Relaxed structures from a DFT study of Ga on Au's site at the intrinsic stacking fault on (111) in Au (Fm-3m)

They can include metastable forms, forms that only their symmetry keeps from distorting, and reference structures, such as a clean host or a free molecule. Many lattices were held, and may come from another functional. Learned potentials proposed many of the starting structures, and made any amorphous part.

A periodic cell with the fault and a point defect at one site (131 Au and 1 Ga atoms), relaxed in r2SCAN:
132
Lattice="8.7537 -5.054 0 0 10.108 0 0 0 26.2549" pbc="T T T"
Au 5.838 -3.37 2.361
Au 1.459 -0.842 2.363
Au 4.376 -0.842 2.362
Au 7.297 -0.843 2.361
Au 0 1.685 2.363
Au 2.918 1.685 2.363
Au 5.834 1.684 2.361
Au 1.459 4.21 2.362
Au 4.375 4.211 2.361
Au 7.296 4.212 2.362
Au 0 6.741 2.361
Au 2.918 6.741 2.361
Au 7.298 -4.212 4.749
Au 2.916 -1.682 4.749
Au 5.835 -1.684 4.74
Au 1.459 0.842 4.749
Au 4.374 0.842 4.749
Au 7.295 0.842 4.739
Au 0.001 3.367 4.749
Au 2.917 3.367 4.749
Au 5.836 3.37 4.74
Au 1.459 5.896 4.74
Au 4.377 5.896 4.739
Au 0.002 8.426 4.749
Au 4.377 -2.528 7.122
Au 7.297 -2.529 7.132
Au 0.003 0.002 7.143
Au 2.915 0.002 7.143
Au 5.837 0 7.122
Au 1.459 2.524 7.143
Au 4.374 2.525 7.132
Au 7.294 2.526 7.122
Au 0 5.055 7.122
Au 2.918 5.055 7.122
Au 5.835 5.054 7.122
Au 1.459 7.584 7.132
Au 1.459 -0.824 9.547
Au 4.39 -0.85 9.505
Au 7.302 -0.844 9.509
Au 0.016 1.675 9.547
Au 2.902 1.675 9.547
Au 5.83 1.68 9.509
Au 8.752 1.692 9.509
Au 1.459 4.227 9.505
Au 4.37 4.21 9.509
Au 7.282 4.204 9.505
Au 2.92 6.746 9.509
Au 5.841 6.734 9.509
Au 7.323 -4.219 11.904
Au 2.91 -1.656 11.904
Au 5.843 -1.689 11.903
Ga 1.459 0.842 11.924
Au 4.348 0.835 11.904
Au 7.295 0.842 11.899
Au 0.021 3.348 11.904
Au 2.897 3.348 11.904
Au 5.829 3.365 11.903
Au 1.459 5.905 11.903
Au 4.377 5.896 11.899
Au 0.008 8.452 11.904
Au 1.459 -0.831 14.277
Au 4.385 -0.847 14.318
Au 7.298 -0.842 14.306
Au 0.01 1.679 14.277
Au 2.908 1.679 14.277
Au 5.834 1.682 14.306
Au 8.752 1.687 14.306
Au 1.459 4.221 14.318
Au 4.374 4.211 14.306
Au 7.286 4.207 14.318
Au 2.919 6.741 14.306
Au 5.837 6.736 14.306
Au 7.298 -4.211 16.697
Au 2.916 -1.683 16.697
Au 5.839 -1.687 16.704
Au 1.459 0.842 16.689
Au 4.374 0.843 16.697
Au 7.295 0.842 16.702
Au 0.001 3.366 16.697
Au 2.917 3.366 16.697
Au 5.833 3.367 16.704
Au 1.459 5.9 16.704
Au 4.377 5.896 16.702
Au 0.002 8.425 16.697
Au 4.377 -2.527 19.084
Au 7.297 -2.528 19.083
Au 0.001 0.001 19.081
Au 2.917 0.001 19.081
Au 5.836 0 19.084
Au 1.459 2.526 19.081
Au 4.375 2.526 19.083
Au 7.295 2.527 19.084
Au 0 5.054 19.084
Au 2.918 5.054 19.084
Au 5.836 5.054 19.084
Au 1.459 7.583 19.083
Au 5.837 -3.37 21.467
Au 1.459 -0.842 21.466
Au 4.377 -0.842 21.465
Au 7.296 -0.843 21.467
Au 0 1.685 21.466
Au 2.918 1.685 21.466
Au 5.835 1.684 21.467
Au 1.459 4.211 21.465
Au 4.376 4.211 21.467
Au 7.295 4.212 21.465
Au 0 6.74 21.467
Au 2.918 6.74 21.467
Au 5.836 -1.685 23.849
Au 1.459 0.842 23.848
Au 5.835 3.369 23.849
Au 1.459 5.897 23.849
Au 2.919 -1.684 23.85
Au 4.377 0.841 23.85
Au 7.295 0.842 23.85
Au 0.001 3.37 23.85
Au 2.917 3.37 23.85
Au 8.753 3.37 23.85
Au 4.377 5.896 23.85
Au 7.295 5.895 23.85
Au 4.377 -2.526 26.233
Au 7.295 -2.527 26.232
Au 0.001 0 26.234
Au 2.917 0 26.234
Au 5.836 -0.001 26.233
Au 1.459 2.526 26.234
Au 4.376 2.527 26.232
Au 7.294 2.528 26.233
Au 0.001 5.054 26.233
Au 2.917 5.054 26.233
Au 5.836 5.053 26.233
Au 1.459 7.582 26.232

A periodic cell with the fault and a point defect at one site (131 Au and 1 Ga atoms), relaxed in r2SCAN:
132
Lattice="8.7537 -5.054 0 0 10.108 0 0 0 26.2549" pbc="T T T"
Au 5.836 -3.369 2.354
Au 1.46 -0.842 2.363
Au 4.376 -0.842 2.363
Au 7.293 -0.841 2.356
Au 0.001 1.685 2.363
Au 2.918 1.685 2.359
Au 5.835 1.685 2.363
Au 1.459 4.21 2.363
Au 4.377 4.21 2.363
Au 7.297 4.213 2.356
Au 0 6.739 2.354
Au 2.918 6.736 2.356
Au 2.918 -1.683 4.745
Au 5.837 -1.687 4.739
Au 7.297 0.843 4.739
Au 0.002 3.368 4.745
Au 5.834 3.368 4.745
Au 8.753 3.367 4.739
Au 1.458 5.898 4.739
Au 4.378 5.898 4.739
Au 7.293 5.897 4.739
Au 1.461 0.844 4.75
Au 4.374 0.844 4.75
Au 2.918 3.367 4.75
Au 4.378 -2.518 7.128
Au 7.302 -2.533 7.128
Au 5.848 -0.007 7.117
Au 7.287 2.521 7.128
Au 8.741 5.047 7.117
Au 0.009 5.05 7.128
Au 2.918 5.068 7.117
Au 5.827 5.05 7.128
Au 1.458 7.59 7.128
Au 2.918 0.02 7.154
Au 1.476 2.517 7.154
Au 4.36 2.517 7.154
Au 5.836 -3.369 9.506
Au 1.475 -0.815 9.511
Au 4.361 -0.815 9.511
Au 7.296 -0.843 9.509
Au 0.031 1.684 9.511
Ga 2.918 1.685 9.531
Au 5.804 1.684 9.511
Au 1.475 4.185 9.511
Au 4.361 4.185 9.511
Au 7.293 4.211 9.509
Au 0 6.739 9.506
Au 2.918 6.74 9.509
Au 7.3 -4.207 11.898
Au 5.829 -1.682 11.898
Au 8.743 -1.678 11.916
Au 1.472 0.85 11.885
Au 4.364 0.85 11.885
Au 7.29 0.847 11.898
Au 2.918 3.355 11.885
Au 5.847 3.376 11.916
Au 1.458 5.889 11.898
Au 4.378 5.889 11.898
Au 0.007 8.426 11.898
Au 2.918 8.411 11.916
Au 5.836 -3.369 14.306
Au 1.46 -0.842 14.309
Au 4.376 -0.842 14.309
Au 7.288 -0.838 14.311
Au 0.001 1.685 14.309
Au 2.918 1.685 14.308
Au 5.835 1.685 14.309
Au 1.459 4.21 14.309
Au 4.377 4.21 14.309
Au 7.301 4.215 14.311
Au 0 6.739 14.306
Au 2.918 6.731 14.311
Au 7.294 -4.211 16.704
Au 2.918 -1.686 16.701
Au 5.836 -1.686 16.704
Au 1.459 0.842 16.703
Au 4.377 0.842 16.703
Au 7.296 0.843 16.704
Au -0.001 3.37 16.701
Au 2.918 3.37 16.703
Au 5.837 3.37 16.701
Au 1.458 5.897 16.704
Au 4.378 5.897 16.704
Au 0 8.422 16.704
Au 4.377 -2.526 19.086
Au 7.296 -2.527 19.086
Au 0 0 19.084
Au 2.918 -0.001 19.084
Au 5.836 0 19.084
Au 1.458 2.527 19.084
Au 4.378 2.527 19.084
Au 7.294 2.527 19.086
Au 0.001 5.053 19.086
Au 2.918 5.054 19.084
Au 5.835 5.053 19.086
Au 1.459 7.582 19.086
Au 5.836 -3.369 21.467
Au 1.458 -0.841 21.468
Au 4.378 -0.841 21.468
Au 7.295 -0.843 21.467
Au 0 1.684 21.468
Au 2.918 1.685 21.463
Au 5.835 1.684 21.468
Au 1.46 4.212 21.468
Au 4.376 4.212 21.468
Au 7.294 4.211 21.467
Au 0 6.739 21.467
Au 2.918 6.739 21.467
Au 2.918 -1.685 23.848
Au 1.461 0.843 23.85
Au 4.375 0.843 23.85
Au 0 3.369 23.848
Au 2.918 3.367 23.85
Au 5.836 3.369 23.848
Au 7.295 -4.212 23.85
Au 5.836 -1.684 23.85
Au 7.295 0.842 23.85
Au 1.459 5.896 23.85
Au 4.376 5.896 23.85
Au 0 8.424 23.85
Au 4.376 -2.526 26.231
Au 7.296 -2.527 26.231
Au 0.002 0.001 26.231
Au 2.918 -0.001 26.234
Au 5.834 0.001 26.231
Au 1.458 2.527 26.234
Au 4.378 2.527 26.234
Au 7.293 2.527 26.231
Au 0 5.053 26.231
Au 2.918 5.052 26.231
Au 5.835 5.053 26.231
Au 1.46 7.582 26.231

A periodic cell with the fault and a point defect at one site (131 Au and 1 Ga atoms), relaxed in r2SCAN:
132
Lattice="8.7537 -5.054 0 0 10.108 0 0 0 26.2549" pbc="T T T"
Au 5.837 -3.37 2.362
Au 1.457 -0.841 2.366
Au 4.379 -0.842 2.357
Au 7.293 -0.84 2.357
Au 0 1.683 2.366
Au 2.917 1.684 2.362
Au 5.835 1.682 2.357
Au 1.46 4.214 2.357
Au 4.374 4.212 2.357
Au 7.297 4.213 2.366
Au 0 6.74 2.362
Au 2.919 6.736 2.357
Au 2.93 -1.692 4.734
Au 5.844 -1.688 4.746
Au 4.37 0.837 4.746
Au 7.293 0.851 4.746
Au 0 3.384 4.734
Au 2.91 3.366 4.746
Au 5.823 3.362 4.734
Au 1.46 5.905 4.746
Au 4.384 5.891 4.746
Au 7.311 -4.221 4.767
Au 1.443 0.833 4.767
Au 0 8.442 4.767
Au 7.311 -2.554 7.128
Au 4.377 -2.527 7.126
Ga 0 0 7.132
Au 2.887 0 7.128
Au 5.836 0 7.126
Au 1.443 2.5 7.128
Au 4.376 2.527 7.126
Au 7.31 2.554 7.128
Au 0 5.054 7.126
Au 2.918 5.054 7.126
Au 5.867 5.054 7.128
Au 1.443 7.608 7.128
Au 5.824 -3.362 9.52
Au 7.293 -0.851 9.506
Au 1.444 -0.834 9.489
Au 4.37 -0.837 9.506
Au 0 1.667 9.489
Au 2.93 1.692 9.52
Au 5.844 1.688 9.506
Au 1.46 4.203 9.506
Au 4.383 4.217 9.506
Au 7.31 4.22 9.489
Au 0 6.724 9.52
Au 2.91 6.742 9.506
Au 7.297 -4.213 11.899
Au 2.919 -1.685 11.903
Au 5.837 -1.682 11.906
Au 1.456 0.841 11.899
Au 4.378 0.84 11.906
Au 7.292 0.842 11.906
Au 0 3.37 11.903
Au 2.917 3.371 11.906
Au 5.835 3.369 11.903
Au 1.461 5.896 11.906
Au 4.375 5.894 11.906
Au 0 8.426 11.899
Au 5.837 -3.37 14.309
Au 1.459 -0.843 14.309
Au 4.377 -0.842 14.312
Au 7.294 -0.842 14.312
Au 0 1.685 14.309
Au 2.917 1.684 14.309
Au 5.836 1.684 14.312
Au 1.46 4.212 14.312
Au 4.377 4.212 14.312
Au 7.294 4.211 14.309
Au 0 6.74 14.309
Au 2.918 6.738 14.312
Au 7.295 -4.211 16.702
Au 2.918 -1.685 16.701
Au 5.836 -1.685 16.704
Au 1.459 0.842 16.702
Au 4.376 0.842 16.704
Au 7.295 0.843 16.704
Au 0 3.37 16.701
Au 2.917 3.369 16.704
Au 5.836 3.369 16.701
Au 1.459 5.897 16.704
Au 4.378 5.896 16.704
Au 0 8.423 16.702
Au 4.377 -2.527 19.085
Au 7.296 -2.527 19.085
Au 0 0 19.081
Au 2.917 -0.001 19.085
Au 5.836 0 19.086
Au 1.458 2.527 19.085
Au 4.377 2.527 19.085
Au 7.294 2.528 19.085
Au 0 5.054 19.085
Au 2.918 5.054 19.086
Au 5.836 5.053 19.085
Au 1.46 7.582 19.085
Au 5.836 -3.369 21.466
Au 1.457 -0.841 21.467
Au 4.377 -0.843 21.468
Au 7.295 -0.842 21.468
Au 0 1.683 21.467
Au 2.918 1.685 21.466
Au 5.836 1.685 21.468
Au 1.459 4.212 21.468
Au 4.377 4.211 21.468
Au 7.296 4.213 21.467
Au 0 6.739 21.466
Au 2.918 6.739 21.468
Au 2.916 -1.684 23.848
Au 5.836 -1.686 23.85
Au 4.376 0.843 23.85
Au 7.296 0.843 23.85
Au 0 3.367 23.848
Au 2.918 3.368 23.85
Au 5.838 3.37 23.848
Au 1.458 5.897 23.85
Au 4.378 5.897 23.85
Au 7.294 -4.211 23.85
Au 1.46 0.843 23.85
Au 0 8.422 23.85
Au 4.375 -2.526 26.228
Au 7.295 -2.528 26.234
Au 0 0 26.23
Au 2.917 0 26.234
Au 5.836 0 26.227
Au 1.459 2.526 26.234
Au 4.379 2.528 26.228
Au 7.296 2.528 26.234
Au 0 5.051 26.228
Au 2.918 5.054 26.227
Au 5.837 5.054 26.234
Au 1.458 7.581 26.234

A periodic cell with the fault and a point defect at one site (131 Au and 1 Ga atoms), relaxed in r2SCAN:
132
Lattice="8.7537 -5.054 0 0 10.108 0 0 0 26.2549" pbc="T T T"
Au 2.918 0.018 0
Au 1.475 2.518 0
Au 4.361 2.518 0
Au 5.836 -3.369 2.361
Au 1.474 -0.815 2.361
Au 4.361 -0.815 2.361
Au 7.295 -0.842 2.36
Au 0.031 1.685 2.361
Ga 2.918 1.685 2.364
Au 5.805 1.685 2.361
Au 1.474 4.185 2.361
Au 4.361 4.185 2.361
Au 7.295 4.212 2.36
Au 0 6.739 2.361
Au 2.918 6.739 2.36
Au 7.302 -4.206 4.741
Au 5.827 -1.682 4.741
Au 7.288 0.848 4.741
Au 1.474 0.851 4.722
Au 4.361 0.851 4.722
Au 2.918 3.351 4.722
Au 1.457 5.887 4.741
Au 4.378 5.887 4.741
Au 0.008 8.426 4.741
Au 8.741 -1.677 4.753
Au 5.849 3.377 4.753
Au 2.918 8.408 4.753
Au 7.292 -2.527 7.13
Au 0.001 0.001 7.125
Au 2.918 0.002 7.122
Au 5.835 0.001 7.125
Au 8.753 0.002 7.13
Au 1.461 2.526 7.122
Au 4.375 2.526 7.122
Au 7.297 2.527 7.13
Au 2.918 5.053 7.125
Au 5.837 5.056 7.13
Au 1.457 7.579 7.13
Au 4.378 7.579 7.13
Au 5.836 -3.369 9.515
Au 1.459 -0.842 9.508
Au 4.377 -0.842 9.508
Au 7.297 -0.843 9.514
Au 0.001 1.684 9.508
Au 2.918 1.685 9.511
Au 5.835 1.684 9.508
Au 1.46 4.211 9.508
Au 4.376 4.211 9.508
Au 7.293 4.21 9.514
Au 0 6.739 9.515
Au 2.918 6.741 9.514
Au 7.296 -4.212 11.904
Au 2.918 -1.682 11.906
Au 5.835 -1.683 11.904
Au 1.458 0.842 11.901
Au 4.378 0.842 11.901
Au 7.293 0.842 11.904
Au 0.002 3.368 11.906
Au 2.918 3.37 11.901
Au 5.834 3.368 11.906
Au 1.46 5.895 11.904
Au 4.376 5.895 11.904
Au 0.001 8.425 11.904
Au 5.836 -3.369 14.309
Au 1.458 -0.841 14.311
Au 4.378 -0.841 14.311
Au 7.297 -0.843 14.309
Au 0 1.683 14.311
Au 2.918 1.685 14.306
Au 5.836 1.683 14.311
Au 1.46 4.212 14.311
Au 4.375 4.212 14.311
Au 7.293 4.211 14.309
Au 0 6.739 14.309
Au 2.918 6.741 14.309
Au 7.295 -4.212 16.702
Au 2.918 -1.684 16.701
Au 5.836 -1.685 16.702
Au 1.46 0.843 16.702
Au 4.375 0.843 16.702
Au 7.295 0.842 16.702
Au 0.001 3.369 16.701
Au 2.918 3.368 16.702
Au 5.835 3.369 16.701
Au 1.459 5.897 16.702
Au 4.377 5.897 16.702
Au -0.001 8.423 16.702
Au 4.376 -2.526 19.084
Au 7.296 -2.527 19.084
Au 0.002 0.001 19.083
Au 2.918 -0.001 19.086
Au 5.834 0.001 19.083
Au 1.458 2.527 19.086
Au 4.378 2.527 19.086
Au 7.293 2.527 19.084
Au 0.001 5.053 19.084
Au 2.918 5.052 19.083
Au 5.835 5.053 19.084
Au 1.46 7.582 19.084
Au 5.836 -3.369 21.461
Au 1.46 -0.842 21.469
Au 4.376 -0.842 21.469
Au 7.293 -0.841 21.463
Au 0.001 1.685 21.469
Au 2.918 1.685 21.465
Au 5.835 1.685 21.469
Au 1.459 4.211 21.469
Au 4.377 4.211 21.469
Au 7.297 4.213 21.463
Au 0 6.739 21.461
Au 2.918 6.736 21.463
Au 5.837 -1.687 23.846
Au 7.297 0.843 23.846
Au 8.753 3.367 23.846
Au 1.457 5.898 23.846
Au 4.378 5.898 23.846
Au 7.292 5.897 23.846
Au 2.918 -1.684 23.851
Au 1.461 0.843 23.855
Au 4.375 0.843 23.855
Au 0.001 3.369 23.851
Au 2.918 3.367 23.855
Au 5.835 3.369 23.851
Au 4.378 -2.518 26.235
Au 7.302 -2.533 26.235
Au 5.848 -0.007 26.224
Au 7.288 2.521 26.235
Au 8.741 5.047 26.224
Au 0.008 5.051 26.235
Au 2.918 5.068 26.224
Au 5.828 5.051 26.235
Au 1.457 7.59 26.235

A periodic cell with the fault and a point defect at one site (131 Au and 1 Ga atoms), relaxed in r2SCAN:
132
Lattice="8.7537 -5.054 0 0 10.108 0 0 0 26.2549" pbc="T T T"
Au 1.443 -0.833 2.338
Au 0 1.667 2.338
Au 7.31 4.221 2.338
Au 5.823 -3.362 2.37
Au 7.293 -0.851 2.358
Au 4.37 -0.837 2.358
Au 2.931 1.692 2.37
Au 5.844 1.688 2.358
Au 1.46 4.203 2.358
Au 4.384 4.217 2.358
Au 0 6.724 2.37
Au 2.91 6.742 2.358
Au 7.297 -4.213 4.738
Au 2.917 -1.684 4.742
Au 5.835 -1.682 4.747
Au 1.457 0.841 4.738
Au 4.379 0.842 4.747
Au 7.293 0.84 4.747
Au 0 3.368 4.742
Au 2.919 3.372 4.747
Au 5.837 3.37 4.742
Au 1.46 5.894 4.747
Au 4.374 5.896 4.747
Au 0 8.425 4.738
Au 4.379 -2.528 7.13
Au 7.295 -2.527 7.124
Au 0 0 7.128
Au 2.917 0 7.124
Au 5.836 0 7.132
Au 1.458 2.527 7.124
Au 4.375 2.526 7.13
Au 7.295 2.528 7.124
Au 0 5.056 7.13
Au 2.918 5.054 7.132
Au 5.836 5.054 7.124
Au 1.459 7.582 7.124
Au 5.837 -3.37 9.511
Au 1.46 -0.843 9.508
Au 4.375 -0.842 9.511
Au 7.296 -0.844 9.511
Au 0 1.686 9.508
Au 2.917 1.684 9.511
Au 5.837 1.686 9.511
Au 1.458 4.21 9.511
Au 4.378 4.212 9.511
Au 7.294 4.211 9.508
Au 0 6.74 9.511
Au 2.917 6.74 9.511
Au 7.296 -4.212 11.902
Au 2.917 -1.684 11.905
Au 5.835 -1.685 11.903
Au 1.458 0.842 11.902
Au 4.377 0.843 11.903
Au 7.295 0.842 11.903
Au 0 3.368 11.905
Au 2.918 3.369 11.903
Au 5.837 3.37 11.905
Au 1.459 5.896 11.903
Au 4.377 5.897 11.903
Au 0 8.425 11.902
Au 5.837 -3.37 14.307
Au 1.458 -0.842 14.309
Au 4.377 -0.843 14.309
Au 7.295 -0.842 14.309
Au 0 1.683 14.309
Au 2.917 1.684 14.307
Au 5.835 1.685 14.309
Au 1.459 4.212 14.309
Au 4.377 4.211 14.309
Au 7.296 4.212 14.309
Au 0 6.74 14.307
Au 2.918 6.739 14.309
Au 7.294 -4.211 16.704
Au 2.917 -1.684 16.701
Au 5.837 -1.686 16.701
Au 1.46 0.843 16.704
Au 4.375 0.842 16.701
Au 7.296 0.844 16.701
Au 0 3.368 16.701
Au 2.917 3.368 16.701
Au 5.837 3.37 16.701
Au 1.458 5.898 16.701
Au 4.378 5.896 16.701
Au 0 8.422 16.704
Au 4.375 -2.526 19.081
Au 7.295 -2.528 19.087
Au 0 0 19.083
Au 2.917 0 19.087
Au 5.836 0 19.079
Au 1.459 2.526 19.087
Au 4.379 2.528 19.081
Au 7.295 2.527 19.087
Au 0 5.052 19.081
Au 2.918 5.054 19.079
Au 5.836 5.054 19.087
Au 1.458 7.581 19.087
Au 5.837 -3.37 21.47
Au 1.457 -0.841 21.473
Au 4.379 -0.842 21.465
Au 7.293 -0.84 21.465
Au 0 1.683 21.473
Au 2.917 1.684 21.47
Au 5.835 1.682 21.465
Au 1.46 4.214 21.465
Au 4.374 4.212 21.465
Au 7.297 4.213 21.473
Au 0 6.74 21.47
Au 2.919 6.736 21.465
Au 2.931 -1.692 23.841
Au 0 3.384 23.841
Au 5.823 3.362 23.841
Au 7.31 -4.221 23.873
Au 5.844 -1.688 23.853
Au 1.443 0.833 23.873
Au 4.37 0.837 23.853
Au 7.293 0.851 23.853
Au 2.91 3.366 23.853
Au 1.46 5.905 23.853
Au 4.384 5.891 23.853
Au 0 8.441 23.873
Au 7.31 -2.554 26.233
Au 4.377 -2.527 26.233
Ga 0 0 26.233
Au 2.887 0 26.233
Au 5.836 0 26.233
Au 1.443 2.5 26.233
Au 4.377 2.527 26.233
Au 7.31 2.554 26.233
Au 0 5.054 26.233
Au 2.918 5.054 26.233
Au 5.867 5.054 26.233
Au 1.443 7.608 26.233
